Relaxed point defects in La3SbO7 (Cmcm)

Each is one defect in a periodic cell, named by the atoms that it adds and removes. Nearby atoms may have rearranged, and its site needn't be the most stable one. Unless it was free, the lattice is the bulk crystal's, which may come from another functional.

La in place of one Sb atom (La19O42Sb5, charge -2), relaxed in r2SCAN:
66
Lattice="5.5898 -3.8094 7.7646 -5.5898 -3.8094 7.7646 0 -7.6188 -7.7646" pbc="T T T"
La 0.001 -7.647 -3.844
Sb 0.001 -3.835 -3.817
La -2.541 -9.93 -1.906
La 2.544 -9.932 -1.906
O -1.487 -7.818 -1.906
O 1.49 -7.82 -1.906
O 0.003 -3.18 -1.913
O -1.359 -5.21 -0.287
O 1.355 -5.216 -0.287
O -4.078 -9.407 -0.199
O 4.081 -9.409 -0.199
La 0.001 -7.619 0.002
Sb 0.001 -3.811 0.007
O -1.355 -10.024 0.288
O 1.359 -10.025 0.287
O 0.002 -12.057 1.914
O -1.488 -7.419 1.907
O 1.491 -7.419 1.908
La -2.542 -5.308 1.906
La 2.543 -5.307 1.906
O 0.001 -4.4 1.946
O -4.143 -11.289 2.04
O 4.143 -11.289 2.043
La -3.05 -9.209 1.965
La 3.052 -9.21 1.965
O -1.423 -10.051 3.475
O 1.42 -10.046 3.478
O -4.198 -6.247 3.602
O 4.203 -6.243 3.603
O -1.388 -2.426 3.602
O 1.388 -2.424 3.603
Sb 0 -11.401 3.817
La 0.002 -7.591 3.845
Sb 0.001 -3.811 3.883
O -1.388 -12.802 4.164
O 1.392 -12.797 4.166
O -1.386 -5.197 4.162
O 1.389 -5.196 4.163
O -4.172 -9.001 4.286
O 4.167 -8.994 4.289
O -0.003 -10.666 5.611
O -1.447 -7.759 5.724
O 1.447 -7.759 5.725
La -2.539 -9.836 5.8
La 2.539 -9.838 5.8
La -3.048 -6.078 5.812
La 3.051 -6.081 5.812
O -4.134 -4.034 5.776
O 4.134 -4.035 5.775
O 0.001 -3.22 5.819
O -1.421 -5.158 7.47
O 1.422 -5.161 7.469
La -0.002 -15.162 7.772
La 0.001 -11.43 7.762
La 0.002 -7.699 7.758
Sb 0.001 -3.807 7.758
O -1.511 -9.643 7.964
O 1.51 -9.642 7.965
O -4.166 -6.27 8.061
O 4.171 -6.266 8.061
La -2.538 -5.349 9.72
La 2.54 -5.349 9.719
O -1.454 -7.395 9.754
O 1.456 -7.395 9.755
O -0.003 -12.183 9.917
La -0.001 -7.621 11.649

Sb in place of one O atom (La18O41Sb7, charge +1), loosely relaxed in r2SCAN:
66
Lattice="5.5898 -3.8094 7.7646 -5.5898 -3.8094 7.7646 0 -7.6188 -7.7646" pbc="T T T"
La -0.008 -7.653 -3.826
O 0.051 -3.252 -2.047
La -2.441 -9.936 -1.906
La 2.553 -9.945 -1.924
O 1.578 -7.89 -1.903
O -1.45 -7.843 -1.841
O -1.712 -4.833 -0.357
O 4.246 -9.243 -0.301
O -4.033 -9.099 -0.265
O 1.046 -5.366 -0.308
Sb -0.122 -3.768 -0.072
Sb 0.065 -11.442 0.04
La 5.566 -11.402 -0.003
La 0.058 -7.796 -0.012
O -1.345 -10.103 0.336
O 1.444 -10.058 0.341
O -1.416 -7.459 1.797
O -4.072 -11.336 1.889
O 1.407 -7.42 1.908
La -2.623 -5.423 1.948
La 2.03 -5.148 1.91
O -0.324 -4.267 1.922
O 0.071 -12.046 1.976
O 4.158 -11.143 1.957
La -2.912 -9.228 2.011
La 3.055 -9.064 2.02
O 3.614 -6.344 3.313
O 1.507 -2.674 3.533
O 1.352 -9.928 3.625
O -3.533 -6.923 3.648
O -1.363 -9.987 3.667
O -1.259 -2.159 3.654
La -0.023 -7.702 3.836
Sb 0.023 -11.359 3.886
Sb -5.369 -7.992 3.949
Sb -0.112 -3.748 3.908
O -1.36 -12.782 4.122
O 1.015 -5.346 4.129
O 1.468 -12.687 4.223
O -4.147 -9.49 4.209
O 4.24 -9.319 4.227
O -1.727 -4.78 4.244
O 4.153 -4.007 5.628
O 1.476 -7.752 5.699
La 3.084 -6.074 5.663
La -3.016 -6.053 5.793
O -0.079 -10.914 5.88
La -2.545 -9.888 5.946
La 2.554 -9.904 5.85
O -1.414 -7.782 5.867
O -4.151 -3.962 5.854
O 0.058 -3.187 5.863
O 1.467 -5.195 7.443
O -1.301 -5.246 7.522
La 0.161 -7.39 7.584
Sb 0.103 -11.615 7.756
O 1.341 -9.814 7.923
O 4.343 -5.956 7.886
O -4.077 -6.518 8.071
O -1.65 -9.78 8.233
La -2.568 -5.435 9.677
La 2.677 -5.301 9.673
O -1.387 -7.653 9.819
O 1.541 -7.317 9.757
Sb -0.513 -9.601 9.859
La 0.127 -7.111 11.767

Sb in place of one O atom (La18O41Sb7, charge +3), relaxed in r2SCAN:
66
Lattice="5.5898 -3.8094 7.7646 -5.5898 -3.8094 7.7646 0 -7.6188 -7.7646" pbc="T T T"
La 0.102 -8.157 -4.034
Sb -0.246 -5.562 -2.154
La -2.552 -9.797 -1.998
O -1.316 -7.48 -1.986
La 2.645 -9.984 -1.939
O 1.551 -7.92 -1.924
O 0.071 -3.328 -1.854
O -1.25 -5.136 -0.457
O -4.143 -8.939 -0.353
O 4.231 -9.124 -0.275
O 1.472 -5.027 -0.266
La 0.126 -7.975 0.128
Sb 0.119 -3.616 0.139
O -1.351 -10.043 0.229
O 1.432 -10.088 0.3
La -2.997 -9.204 1.819
La -2.49 -5.291 1.837
O 0.013 -12.032 1.892
O -1.472 -7.457 1.881
O 1.526 -7.478 1.919
La 2.601 -5.366 1.939
O 0.03 -4.422 1.936
O 4.181 -11.267 2.036
O -4.111 -11.226 1.993
La 3.102 -9.205 2.03
O 4.368 -6.053 3.545
O -1.595 -10.185 3.564
O 1.188 -9.912 3.577
O -4.053 -5.764 3.567
O 1.457 -2.551 3.558
O -1.353 -2.513 3.58
Sb -0.065 -11.427 3.812
La -0.008 -7.557 3.882
Sb 0.046 -3.921 3.905
O -1.295 -12.946 4.118
O -1.325 -5.296 4.109
O 1.498 -12.616 4.156
O 1.431 -5.307 4.152
O 3.88 -8.769 4.42
O -1.538 -7.821 5.73
O -0.147 -10.885 5.782
La 2.206 -9.997 5.779
O 1.418 -7.841 5.843
La 3.128 -6.205 5.769
La -2.969 -5.973 5.833
O 4.212 -4.086 5.82
O -4.039 -3.866 5.839
O 0.017 -3.205 5.794
La -2.504 -9.932 5.886
O 1.441 -5.212 7.412
O -1.338 -5.229 7.455
La 0.024 -15.166 7.73
Sb -0.047 -11.461 7.717
La 0 -7.578 7.744
Sb 0.047 -3.856 7.709
O -1.455 -10.103 8.006
O 1.312 -10.02 8.025
O 4.206 -6.21 8.084
O -4.168 -6.006 8.069
O -0.036 -12.021 9.602
O 1.505 -7.382 9.602
La 2.531 -5.323 9.635
O -1.452 -7.42 9.656
La -2.453 -5.335 9.685
Sb 0.28 -11.083 11.372
La 0.045 -7.537 11.607

Sb in place of one O atom (La18O41Sb7, charge +5), loosely relaxed in r2SCAN:
66
Lattice="5.5898 -3.8094 7.7646 -5.5898 -3.8094 7.7646 0 -7.6188 -7.7646" pbc="T T T"
La -0.058 -8.222 -4.248
O -1.211 -7.474 -2.174
Sb 0.175 -5.928 -2.082
La -2.595 -9.858 -1.986
O -0.051 -3.067 -1.963
La 2.55 -9.802 -1.912
O 1.393 -7.517 -1.716
O 1.545 -4.835 -0.582
O -0.959 -5.428 -0.523
O 4.156 -8.884 -0.264
O -4.23 -9.105 -0.21
Sb 0.024 -3.66 0.038
O -1.442 -10.075 0.274
O 1.367 -10.098 0.27
La -0.022 -8.06 0.296
O 1.166 -2.118 0.313
O 4.113 -11.398 1.825
O -0.024 -12.024 1.923
O 1.552 -7.473 1.893
La -2.478 -5.318 1.89
La 2.575 -5.331 1.89
O 0.105 -4.449 1.869
La 3.04 -9.268 1.968
La -3.101 -9.054 2.034
O -1.428 -7.447 1.973
O -4.143 -11.136 2.058
O -1.425 -2.587 3.525
O 1.359 -9.976 3.611
O -3.879 -7.016 3.638
O 4.369 -5.759 3.555
O 1.403 -2.524 3.6
O -1.408 -9.989 3.65
Sb 0 -11.381 3.839
La 0.022 -7.539 3.932
Sb 0.011 -3.938 3.882
O 1.41 -12.751 4.138
O -1.377 -5.316 4.099
O 1.391 -5.315 4.114
O -1.415 -12.743 4.179
O 3.953 -8.526 4.256
O -4.074 -3.926 5.708
La 2.384 -9.848 5.804
O -1.436 -7.795 5.834
La 2.998 -6.03 5.816
O -0.036 -3.221 5.791
O 0.089 -10.88 5.851
La -2.19 -9.919 5.94
O 1.456 -7.805 5.915
La -3.051 -6.091 5.853
O 4.047 -3.882 5.927
O 1.332 -5.258 7.469
O -1.425 -5.232 7.465
La 0.061 -15.043 7.684
Sb -0.036 -3.864 7.72
Sb 0.053 -11.435 7.826
La -0.029 -7.518 7.817
O 1.585 -10.232 8.114
O -1.198 -9.919 8.083
O 3.856 -6.733 8.082
La 2.446 -5.448 9.639
O -1.573 -7.318 9.656
La -2.531 -5.249 9.662
O -0.123 -12.033 9.788
O 1.393 -7.56 9.83
Sb -0.176 -11.124 11.568
La -0.119 -7.321 11.661

Sb in place of one O atom (La18O41Sb7, charge +7), loosely relaxed in r2SCAN:
66
Lattice="5.5898 -3.8094 7.7646 -5.5898 -3.8094 7.7646 0 -7.6188 -7.7646" pbc="T T T"
O -0.912 -7.904 -5.814
La 0.043 -7.17 -3.508
La -2.585 -9.824 -1.992
La 2.53 -9.774 -1.994
O -1.462 -7.796 -1.99
O -0.06 -3.127 -1.959
O 1.452 -7.675 -1.775
O 1.846 -4.598 -0.373
O -4.158 -8.996 -0.265
O 4.215 -8.934 -0.3
O -1.094 -5.489 -0.269
Sb 0.062 -3.986 -0.23
La -0.034 -7.877 0.082
O 1.398 -10.074 0.264
O -1.44 -10.037 0.274
O -1.435 -2.75 0.474
O 1.073 -1.972 0.477
O -0.087 -11.96 1.945
La 3.017 -9.154 1.926
O 1.529 -7.466 1.916
La 2.673 -5.39 1.908
La -2.521 -5.292 1.911
O 0.234 -4.121 1.934
Sb -0.218 -2.09 1.938
La -2.943 -9.037 1.985
O -1.506 -7.435 1.958
O -1.464 -2.745 3.373
O 1.063 -2.036 3.436
O 1.56 -10.234 3.55
O -1.25 -9.855 3.6
O -4.156 -6.181 3.596
O 4.243 -6.16 3.595
Sb -0.016 -11.388 3.923
La 0.02 -7.733 3.9
O 1.189 -12.952 4.142
O 4.229 -8.952 4.146
O -1.232 -5.446 4.13
Sb 0.005 -4.008 4.076
O -1.636 -12.491 4.175
O -4.167 -8.944 4.193
O 1.682 -4.866 4.195
O 0.102 -10.785 5.838
La -2.393 -9.878 5.844
La 2.543 -9.839 5.838
O -1.37 -7.794 5.797
O 1.55 -7.738 5.8
La 3.049 -5.984 5.83
O -4.049 -3.999 5.771
O 4.153 -3.86 5.808
O -0.072 -3.142 5.805
La -3.002 -6.145 5.851
La 0.036 -14.815 7.408
O -1.415 -5.192 7.474
O 1.349 -5.189 7.495
La 0.038 -7.615 7.703
Sb -0.038 -3.801 7.749
Sb 0.06 -11.36 7.79
O -1.288 -9.953 8.054
O 1.483 -10.013 8.068
O 0.041 -12.058 9.695
O 1.477 -7.37 9.675
O -1.476 -7.328 9.731
La -2.355 -5.355 9.689
La 2.205 -5.26 9.736
Sb 0.024 -11.359 11.586
La 0.075 -7.78 11.586

Sb in place of one O atom (La18O41Sb7, charge -1), loosely relaxed in r2SCAN:
66
Lattice="5.5898 -3.8094 7.7646 -5.5898 -3.8094 7.7646 0 -7.6188 -7.7646" pbc="T T T"
La -0.013 -8.217 -4.015
Sb 0.844 -5.531 -3.055
O -1.509 -7.89 -1.993
O 1.51 -7.895 -1.963
La -2.6 -9.914 -1.891
La 2.564 -9.924 -1.908
O -0.106 -2.884 -1.789
O -1.318 -5.203 -0.287
O -4.384 -9.262 -0.205
La 0.032 -7.439 -0.089
O 1.485 -5.137 -0.134
Sb 0.027 -3.777 0.018
La 0.083 -0.224 -0.019
O -1.476 -10.166 0.307
O 1.367 -10.058 0.258
O -1.416 -2.474 0.43
O 1.481 -7.413 1.781
O 0.023 -12.045 1.918
O -4.102 -11.35 1.946
O 4.148 -11.281 1.948
La -3.055 -9.202 1.898
La 3.052 -9.145 1.891
La -2.543 -5.363 1.916
O -1.439 -7.493 1.954
La 2.558 -5.302 1.976
O 0.002 -4.456 1.954
O 1.487 -10.098 3.535
O -1.295 -10.04 3.64
O -4.226 -5.97 3.563
O -1.464 -2.629 3.599
O 1.415 -2.618 3.596
O 4.275 -5.631 3.654
La 0.039 -7.684 3.845
Sb 0.079 -11.442 3.856
Sb -0.03 -3.987 3.902
O 1.417 -12.881 4.116
O 3.454 -8.029 4.05
O -1.344 -12.791 4.188
O -1.369 -5.398 4.151
O 1.355 -5.363 4.166
La 2.709 -9.764 5.706
O 0.258 -10.873 5.797
O -1.449 -7.891 5.759
La -3.087 -6.218 5.751
La 3.026 -6.098 5.822
O -4.067 -4.057 5.821
O -0.042 -3.264 5.793
O 4.148 -3.943 5.947
La -2.214 -10.098 5.985
O 1.42 -7.832 5.967
O -1.579 -12.401 7.355
O -1.35 -5.275 7.449
O 1.406 -5.177 7.449
La -0.047 -7.504 7.74
Sb -0.009 -3.825 7.74
Sb 0.112 -11.419 7.751
O 1.745 -10.374 8.016
O -1.051 -9.788 8.036
O -4.172 -6.204 8.107
O 1.461 -7.426 9.627
O -0.151 -11.847 9.655
O -1.485 -7.356 9.693
La 2.516 -5.367 9.654
La -2.453 -5.323 9.687
Sb -0.228 -11.021 11.543
La 0.06 -7.504 11.649

Sb in place of one O atom (La18O41Sb7, charge -3), loosely relaxed in r2SCAN:
66
Lattice="5.5898 -3.8094 7.7646 -5.5898 -3.8094 7.7646 0 -7.6188 -7.7646" pbc="T T T"
La -0.004 -8.313 -4.022
Sb 0.848 -5.574 -3.132
La -2.559 -9.896 -1.896
La 2.531 -9.913 -1.88
O 1.536 -7.864 -1.939
O -1.529 -7.844 -1.919
O -0.094 -2.879 -1.813
O -0.017 -10.534 -1.713
O -1.339 -5.156 -0.339
O -4.406 -9.259 -0.219
O 1.505 -5.095 -0.175
La 0.048 -7.351 -0.131
Sb -0.01 -11.411 0.026
Sb 0.021 -3.747 0.017
La 0.078 -0.226 -0.034
O 1.467 -10.161 0.442
O -1.575 -10.284 0.456
O 1.526 -7.406 1.734
O -1.41 -7.536 1.804
O 0.006 -12.096 1.947
O -4.122 -11.342 1.917
O 4.191 -11.256 1.902
La -3.07 -9.204 1.883
La 3.064 -9.163 1.903
La -2.541 -5.387 1.903
O -0.014 -4.465 1.885
La 2.555 -5.277 1.965
O 1.537 -10.184 3.533
O -4.268 -5.952 3.538
O -1.257 -10.005 3.644
O 4.273 -5.655 3.635
O 1.581 -2.534 3.603
O -1.664 -2.33 3.605
La 0.012 -7.672 3.808
Sb 0.067 -11.453 3.875
O -1.483 -5.801 4.008
Sb -0.037 -4.089 3.965
O 3.48 -8.072 4.083
O 1.425 -5.58 4.078
O 1.342 -12.916 4.16
O -1.397 -12.727 4.219
La 2.685 -9.772 5.706
La -3.062 -6.248 5.728
O 0.259 -10.854 5.81
O -1.441 -7.93 5.821
La 3.006 -6.104 5.803
O -4.034 -4.066 5.799
O 4.149 -3.931 5.912
La -2.204 -10.108 5.998
O 1.419 -7.846 5.982
O -1.579 -12.389 7.364
O -1.331 -5.272 7.402
O 1.377 -5.174 7.405
La -0.042 -7.456 7.74
Sb 0.106 -11.413 7.754
O 1.745 -10.389 8.031
O -1.039 -9.786 8.065
O -4.176 -6.176 8.096
O 4.174 -6.234 8.16
O 1.487 -7.415 9.621
O -0.142 -11.863 9.652
O -1.459 -7.339 9.696
La -2.469 -5.296 9.7
La 2.516 -5.294 9.68
Sb -0.221 -11.038 11.552
La 0.066 -7.503 11.643

Sb in place of one O atom (La18O41Sb7, charge +2, atomic moments summing to 0.8 μB), loosely relaxed in r2SCAN:
66
Lattice="5.5898 -3.8094 7.7646 -5.5898 -3.8094 7.7646 0 -7.6188 -7.7646" pbc="T T T"
La -0.001 -7.683 -3.841
Sb 0.209 -4.2 -3.837
O 0.026 -3.281 -2.068
La -2.448 -9.919 -1.906
La 2.533 -9.932 -1.924
O 1.557 -7.878 -1.898
O -1.462 -7.827 -1.863
O 4.237 -9.173 -0.273
O -4.087 -9.133 -0.267
O 1.115 -5.337 -0.305
O -1.669 -4.92 -0.327
Sb -0.115 -3.78 -0.073
Sb 0.052 -11.401 0.038
La 0.033 -7.753 -0.01
O -1.349 -10.055 0.324
O 1.434 -10.024 0.337
O -1.418 -7.447 1.838
O -4.068 -11.338 1.883
O 4.163 -11.149 1.944
O 1.401 -7.408 1.93
La 2.059 -5.192 1.925
O -0.274 -4.284 1.921
O 0.051 -12.029 1.964
La -2.923 -9.216 1.993
La 3.041 -9.059 2.013
La -2.599 -5.414 1.973
O 3.689 -6.322 3.36
O 1.489 -2.625 3.546
O 1.352 -9.913 3.628
O -1.295 -2.206 3.647
O -1.369 -9.961 3.667
O -3.604 -6.915 3.654
Sb 0.013 -11.337 3.865
La -0.032 -7.681 3.861
Sb -0.098 -3.756 3.909
O -1.37 -12.762 4.123
O 1.085 -5.318 4.137
O 1.452 -12.672 4.215
O -4.16 -9.499 4.184
O 4.238 -9.286 4.211
O -1.653 -4.89 4.223
O 1.48 -7.75 5.748
La 3.091 -6.051 5.676
O 4.161 -3.971 5.655
La 2.56 -9.891 5.838
La -3.034 -6.053 5.799
O -4.149 -3.953 5.813
O -0.075 -10.886 5.86
La -2.553 -9.894 5.917
O -1.437 -7.793 5.918
O 0.042 -3.175 5.856
O 1.457 -5.154 7.443
O -1.316 -5.208 7.514
La 0.151 -7.281 7.591
Sb 0.08 -11.609 7.695
La 5.578 -3.812 7.765
O 4.314 -5.994 7.885
O 1.328 -10.002 8
O -4.117 -6.452 8.045
O -1.509 -10.099 8.281
O -1.397 -7.71 9.701
O 1.525 -7.319 9.729
La -2.586 -5.429 9.674
La 2.664 -5.295 9.674
Sb -0.449 -9.572 9.904
La 0.116 -7.086 11.779

Sb in place of one O atom (La18O41Sb7, charge +4, atomic moments summing to 0.8 μB), loosely relaxed in r2SCAN:
66
Lattice="5.5898 -3.8094 7.7646 -5.5898 -3.8094 7.7646 0 -7.6188 -7.7646" pbc="T T T"
La 0.005 -8.272 -4.25
O -1.27 -7.52 -2.208
Sb -0.006 -5.914 -2.203
La -2.564 -9.825 -2.008
La 2.595 -9.852 -1.913
O -0.049 -3.07 -1.87
O 1.383 -7.661 -1.778
O -0.933 -5.462 -0.514
O 1.639 -4.761 -0.436
O -4.169 -8.997 -0.263
O 4.192 -8.954 -0.233
Sb 0.061 -3.667 0.074
O 1.396 -10.104 0.291
O -1.412 -10.041 0.262
La 0.026 -8.019 0.262
O 1.15 -2.085 0.388
O -0.029 -12.016 1.916
O 4.148 -11.359 1.865
O 1.551 -7.49 1.9
La -2.502 -5.259 1.885
La 2.567 -5.34 1.922
O 0.097 -4.481 1.906
O -4.106 -11.17 2.024
La 3.075 -9.243 2.013
La -3.041 -9.137 1.958
O -1.476 -7.444 1.957
O -1.404 -2.594 3.523
O -1.516 -10.102 3.634
O 1.273 -9.951 3.597
O -4.102 -6.022 3.606
O 4.235 -5.962 3.597
O 1.439 -2.582 3.595
Sb -0.038 -11.417 3.845
La -0.001 -7.533 3.921
Sb 0.018 -3.965 3.901
O 1.458 -12.691 4.145
O -1.37 -5.317 4.127
O -1.354 -12.869 4.161
O 1.385 -5.346 4.153
O 4.07 -8.744 4.351
O -0.02 -10.876 5.835
La 2.302 -9.916 5.782
O -1.484 -7.803 5.761
La 3.03 -6.089 5.836
O -4.049 -3.881 5.788
O -0.019 -3.216 5.796
La -2.341 -9.91 5.946
O 1.448 -7.835 5.868
La -3.053 -6.051 5.884
O 4.095 -3.956 5.93
O 1.339 -5.254 7.455
O -1.42 -5.217 7.477
La 0.082 -15.01 7.685
Sb -0.02 -3.855 7.723
Sb 0.026 -11.409 7.806
La -0.023 -7.579 7.785
O 1.459 -10.061 8.049
O -1.299 -9.965 8.069
O 3.866 -6.778 8.134
La 2.45 -5.39 9.627
O -0.02 -11.998 9.734
O -1.508 -7.385 9.673
O 1.391 -7.44 9.732
La -2.491 -5.317 9.686
Sb 0 -11.106 11.569
La -0.026 -7.538 11.642

Sb in place of one O atom (La18O41Sb7, charge +6, atomic moments summing to 0.8 μB), loosely relaxed in r2SCAN:
66
Lattice="5.5898 -3.8094 7.7646 -5.5898 -3.8094 7.7646 0 -7.6188 -7.7646" pbc="T T T"
O -0.999 -7.848 -5.843
O 1.2 -9.123 -4.443
La 0.016 -7.134 -3.5
La -2.563 -9.873 -2.009
La 2.5 -9.705 -2.025
O -1.474 -7.834 -1.953
O -0.075 -3.132 -1.949
O 1.443 -7.623 -1.743
O 1.855 -4.54 -0.428
O -4.183 -9.042 -0.262
O 4.186 -8.925 -0.31
O -1.109 -5.508 -0.237
Sb 0.043 -4.006 -0.218
La -0.045 -7.911 0.098
O -1.447 -10.09 0.314
O 1.414 -10.081 0.267
O -1.355 -2.682 0.464
O 0.384 -4.001 1.829
La 3.027 -9.198 1.92
O 1.541 -7.508 1.858
La 2.666 -5.423 1.89
La -2.556 -5.313 1.936
O -0.023 -11.978 1.956
La -2.957 -9.053 1.985
O -1.498 -7.454 1.987
Sb -0.123 -1.998 1.973
O -1.414 -2.656 3.338
O 1.547 -10.188 3.578
O -1.276 -9.917 3.595
O -4.175 -6.174 3.598
O 4.252 -6.127 3.587
Sb 0.016 -11.4 3.93
La 0.066 -7.716 3.911
O 1.456 -5.5 4.118
O -1.376 -5.418 4.138
Sb 0.036 -4.145 4.117
O 1.273 -12.921 4.151
O -1.533 -12.58 4.198
O -4.176 -8.925 4.185
O 4.19 -8.902 4.169
O -4.091 -3.993 5.735
O 4.04 -3.87 5.747
O 0.101 -10.795 5.847
La -2.39 -9.851 5.835
O -1.365 -7.78 5.777
La 3.044 -6.037 5.832
La 2.531 -9.88 5.873
O 1.549 -7.808 5.899
La -3.038 -6.139 5.875
O -0.047 -3.186 5.861
La -0.022 -14.84 7.378
O -1.368 -5.231 7.459
O 1.379 -5.216 7.498
La 0.009 -7.577 7.716
Sb 0.049 -11.387 7.791
Sb -0.006 -3.825 7.768
O -1.276 -9.95 8.043
O 1.502 -10.092 8.109
O -4.451 -5.516 8.269
O 0.006 -12.068 9.703
O 1.465 -7.387 9.674
O -1.533 -7.33 9.745
La -2.334 -5.277 9.681
La 2.276 -5.286 9.731
Sb 0.009 -11.343 11.586
La 0.03 -7.737 11.571

Sb in place of one O atom (La18O41Sb7, charge -2, atomic moments summing to 0.6 μB), loosely relaxed in r2SCAN:
66
Lattice="5.5898 -3.8094 7.7646 -5.5898 -3.8094 7.7646 0 -7.6188 -7.7646" pbc="T T T"
La -0.032 -8.335 -3.988
Sb 0.836 -5.58 -3.118
La -2.572 -9.9 -1.905
La 2.537 -9.906 -1.881
O -1.523 -7.846 -1.943
O 1.541 -7.831 -1.92
O -0.075 -2.934 -1.849
O -0.03 -10.528 -1.731
O -1.337 -5.173 -0.36
O 1.458 -5.117 -0.361
O -4.388 -9.28 -0.2
La 0.025 -7.427 -0.097
Sb -0.017 -11.395 0.018
Sb 0.004 -3.75 0
La 0.075 -0.197 -0.013
O -1.57 -10.242 0.449
O 1.439 -10.119 0.429
O 1.54 -7.393 1.718
O -1.399 -7.531 1.832
O 0.032 -4.491 1.848
O 0.001 -12.079 1.941
O 4.186 -11.262 1.922
La -3.026 -9.184 1.888
La 3.052 -9.168 1.909
La -2.54 -5.374 1.906
La 2.551 -5.271 1.92
O -4.132 -11.295 2.003
O 1.52 -10.163 3.542
O -4.272 -5.958 3.538
O 4.254 -5.645 3.608
O 1.58 -2.51 3.61
O -1.657 -2.37 3.588
O -1.267 -10.009 3.658
La 0.025 -7.66 3.831
Sb 0.07 -11.452 3.872
O -1.48 -5.78 4.015
O 1.446 -5.593 4.048
Sb -0.018 -4.093 3.952
O 1.352 -12.911 4.145
O 3.504 -8.087 4.088
O -1.391 -12.729 4.224
La 2.661 -9.782 5.724
La -3.051 -6.213 5.74
O 0.269 -10.878 5.827
O -1.452 -7.929 5.835
La 2.999 -6.095 5.793
O -4.055 -4.058 5.806
O 4.149 -3.933 5.929
La -2.158 -10.126 6.012
O 1.415 -7.84 5.985
O -1.555 -12.415 7.387
O -1.347 -5.241 7.403
O 1.372 -5.154 7.399
La -0.047 -7.434 7.746
Sb 0.125 -11.439 7.781
O 1.765 -10.426 8.059
O -1.018 -9.809 8.091
O -4.188 -6.186 8.094
O 4.17 -6.236 8.136
O 1.477 -7.417 9.62
O -0.109 -11.913 9.69
O -1.478 -7.326 9.684
La -2.486 -5.283 9.71
La 2.51 -5.302 9.67
Sb -0.235 -11.015 11.542
La 0.05 -7.491 11.644

Sb in place of one La atom (La17O42Sb7, charge +2), loosely relaxed in r2SCAN:
66
Lattice="5.5898 -3.8094 7.7646 -5.5898 -3.8094 7.7646 0 -7.6188 -7.7646" pbc="T T T"
La -0.021 -7.626 -3.883
La 2.541 -9.846 -1.951
O -1.46 -7.764 -1.96
O 1.446 -7.732 -1.965
O 0.208 -3.365 -1.984
La -2.569 -9.808 -1.92
O -1.394 -5.213 -0.259
O 1.372 -5.282 -0.245
La 0.022 -7.544 -0.059
Sb -0.012 -11.417 0.015
La 5.566 -11.396 -0.017
Sb 0.027 -3.827 -0.008
O 1.281 -9.929 0.236
O -4.025 -8.915 0.217
O -1.543 -10.057 0.441
O 0.035 -12.013 1.938
O 4.164 -11.242 1.943
O -3.88 -11.032 1.936
Sb -2.835 -9.382 1.928
La 2.992 -9.188 1.935
O -1.826 -7.725 1.907
La -2.62 -5.416 1.92
La 2.561 -5.394 1.945
O -0.015 -4.385 1.94
O 1.372 -7.428 1.951
O -1.503 -10.03 3.435
O 1.32 -9.982 3.61
O -3.997 -8.91 3.606
O -4.26 -6.087 3.613
O -1.427 -2.395 3.639
O 1.326 -2.331 3.633
O 4.194 -6.148 3.73
Sb 0 -11.434 3.859
La -0.017 -7.55 3.914
Sb -0.033 -3.785 3.878
O -1.414 -12.784 4.14
O -1.385 -5.241 4.096
O 1.406 -12.798 4.154
O 4.335 -9.046 4.155
O 1.388 -5.128 4.173
O 0.011 -10.873 5.798
La -2.557 -9.825 5.778
La 2.554 -9.812 5.792
O -1.492 -7.774 5.783
O 1.429 -7.762 5.762
La -3.033 -6.001 5.824
La 3.025 -6.023 5.839
O -4.133 -3.911 5.878
O 4.14 -3.94 5.852
O -0.141 -3.191 5.861
O -1.278 -12.851 7.462
O -1.373 -5.208 7.522
O 1.433 -5.109 7.484
La -0.022 -7.653 7.75
Sb -0.009 -11.365 7.809
O -1.418 -9.948 7.9
O 1.325 -9.922 7.968
O 4.259 -6.196 7.969
O -4.167 -6.243 8.052
O -0.408 -11.755 9.688
O -1.45 -7.464 9.717
O 1.487 -7.455 9.67
La -2.515 -5.417 9.699
La 2.562 -5.4 9.696
Sb 0.022 -11.369 11.565
La 0.005 -7.644 11.646

Sb in place of one La atom (La17O42Sb7, charge +1, atomic moments summing to 0.8 μB), loosely relaxed in r2SCAN:
66
Lattice="5.5898 -3.8094 7.7646 -5.5898 -3.8094 7.7646 0 -7.6188 -7.7646" pbc="T T T"
La 0.007 -7.538 -3.884
La 2.518 -9.865 -1.953
O -1.441 -7.755 -1.955
O 1.458 -7.76 -1.964
O 0.071 -3.279 -1.958
La -2.572 -9.808 -1.937
O 4.206 -9.014 -0.294
O 1.351 -5.261 -0.267
O -1.416 -5.202 -0.255
O -4.16 -8.945 -0.164
Sb -0.004 -11.421 0.009
La 0.028 -7.549 -0.043
Sb 0.001 -3.812 -0.003
O 1.276 -9.924 0.244
O -1.528 -10.074 0.414
O 0.033 -12.009 1.935
O 4.169 -11.221 1.937
O -3.924 -11.058 1.929
Sb -2.771 -9.372 1.949
La 3 -9.161 1.936
O -1.604 -7.659 1.925
La -2.613 -5.439 1.928
La 2.541 -5.351 1.939
O -0.026 -4.394 1.941
O 1.415 -7.401 1.952
O -1.503 -10.051 3.456
O 1.307 -9.97 3.609
O -4.244 -6.136 3.622
O -1.427 -2.405 3.624
O 1.339 -2.352 3.614
O 4.196 -6.171 3.668
Sb -0.005 -11.432 3.86
O -4.118 -8.976 3.946
La 0.014 -7.527 3.915
Sb -0.035 -3.784 3.877
O -1.402 -12.809 4.127
O 4.237 -9.021 4.149
O -1.39 -5.235 4.114
O 1.415 -12.777 4.153
O 1.388 -5.138 4.171
O -0.063 -10.83 5.78
La -2.566 -9.838 5.794
La 2.536 -9.842 5.799
O -1.47 -7.777 5.795
O 1.457 -7.758 5.797
La -3.047 -6.029 5.826
La 3.071 -6.034 5.836
O 4.153 -3.936 5.835
O -4.118 -3.942 5.854
O -0.108 -3.195 5.851
O -1.358 -5.221 7.512
O 1.461 -5.094 7.48
La -0.001 -15.094 7.738
Sb -0.021 -11.39 7.773
La -0.01 -7.656 7.764
O -1.421 -9.969 7.961
O 1.321 -9.94 7.974
O 4.241 -6.189 8.007
O -4.153 -6.273 8.057
O -0.252 -11.882 9.683
O 1.495 -7.454 9.68
O -1.443 -7.45 9.717
La -2.524 -5.4 9.693
La 2.585 -5.39 9.697
Sb 0.012 -11.404 11.593
La 0.013 -7.65 11.638
